Relaxed structures: P-62m TaN(10-11) on Pa-3 SrN2O6(100)

4 cells of TaN(10-11) on 2 of SrN2O6(100), with [1-210] along [011]; the film is strained by +4.6% and +1.5% in the plane and −1.4% along its normal. The learned potential PET-MAD placed the film on the substrate, for up to three pairs of terminations. DFT then relaxed up to 6 Å on each side of the interface, with the rest of the substrate held and the rest of the film rigid, and the same atoms of each slab alone.

The strained slab of P-62m TaN(10-11) alone (60 N and 60 Ta atoms), relaxed in r2SCAN+rVV10:
120
Lattice="7.684 7.684 0 -7.684 7.684 0 0 0 25.6" pbc="T T F"
N 0.861 3.436 7.218
N -4.902 5.357 7.218
N 4.703 7.278 7.218
N -1.06 9.199 7.218
Ta 0.409 5.286 7.758
Ta -5.354 7.207 7.758
Ta 4.251 9.128 7.758
Ta -1.512 11.049 7.758
N 0.377 0.62 8.003
N 4.219 4.462 8.003
N -1.544 6.382 8.003
N 2.298 10.225 8.003
Ta 2.65 3.162 8.067
Ta -3.113 5.083 8.067
Ta 6.492 7.004 8.067
Ta 0.729 8.925 8.067
Ta -0.621 2.488 8.352
Ta 3.221 6.33 8.352
Ta -2.542 8.251 8.352
Ta 1.3 12.093 8.352
N -2.752 3.203 8.902
N 1.089 7.045 8.902
N -4.674 8.966 8.902
N -0.832 12.808 8.902
N -0.229 4.482 9.513
N -5.992 6.402 9.513
N 3.613 8.323 9.513
N -2.15 10.244 9.513
Ta -0.782 6.557 10.006
Ta -6.545 8.478 10.006
Ta 3.06 10.399 10.006
Ta -2.703 12.32 10.006
N -0.764 1.849 10.399
Ta 1.607 4.211 10.426
N 3.078 5.691 10.399
Ta -4.156 6.132 10.426
N -2.685 7.612 10.399
Ta 5.449 8.053 10.426
Ta -0.314 9.974 10.426
N 1.157 11.454 10.399
Ta -1.818 3.741 10.776
Ta 2.024 7.583 10.776
Ta -3.739 9.504 10.776
Ta 0.103 13.346 10.776
N 1.877 2.384 11.342
N -3.886 4.304 11.342
N 5.719 6.226 11.342
N -0.044 8.146 11.342
N -1.365 5.625 11.879
N -7.128 7.546 11.879
N 2.477 9.467 11.879
N -3.286 11.388 11.879
Ta -0.011 1.945 12.403
Ta 3.831 5.787 12.403
Ta -1.932 7.708 12.403
Ta 1.91 11.55 12.403
N -1.935 2.977 12.802
Ta 0.449 5.346 12.802
N 1.907 6.819 12.802
Ta -5.314 7.267 12.802
N -3.856 8.74 12.802
Ta 4.291 9.188 12.802
Ta -1.472 11.109 12.802
N -0.014 12.582 12.802
Ta 2.81 2.966 13.197
Ta -2.953 4.887 13.197
Ta 6.652 6.808 13.197
Ta 0.889 8.729 13.197
N 0.717 3.538 13.728
N -5.046 5.459 13.728
N 4.559 7.38 13.728
N -1.204 9.301 13.728
N -0.593 1.012 14.273
N 3.249 4.854 14.273
N -2.514 6.775 14.273
N 1.328 10.617 14.273
Ta -1.164 3.079 14.83
Ta 2.678 6.921 14.83
Ta -3.085 8.842 14.83
Ta 0.757 12.684 14.83
N -3.053 4.142 15.208
Ta -0.708 6.537 15.206
N 0.789 7.984 15.208
Ta -6.471 8.458 15.206
N -4.974 9.906 15.208
Ta 3.134 10.379 15.206
Ta -2.629 12.3 15.206
N -1.132 13.748 15.208
Ta 1.657 4.129 15.591
Ta -4.106 6.05 15.591
Ta 5.499 7.971 15.591
Ta -0.264 9.892 15.591
N -0.42 4.685 16.088
N -6.183 6.606 16.088
N 3.422 8.527 16.088
N -2.341 10.448 16.088
N -1.679 2.179 16.748
N 2.163 6.022 16.748
N -3.599 7.943 16.748
N 0.242 11.785 16.748
Ta -2.431 4.324 17.227
Ta 1.411 8.166 17.227
Ta -4.352 10.087 17.227
Ta -0.51 13.929 17.227
Ta 0.198 1.801 17.565
Ta 4.04 5.643 17.565
Ta -1.723 7.564 17.565
Ta 2.119 11.406 17.565
N 1.456 3.391 17.666
N -4.307 5.312 17.666
N 5.298 7.233 17.666
N -0.465 9.154 17.666
Ta 0.397 5.311 17.823
Ta -5.366 7.232 17.823
Ta 4.239 9.153 17.823
Ta -1.524 11.074 17.823
N -1.45 5.769 18.408
N -7.213 7.69 18.408
N 2.392 9.611 18.408
N -3.371 11.532 18.408
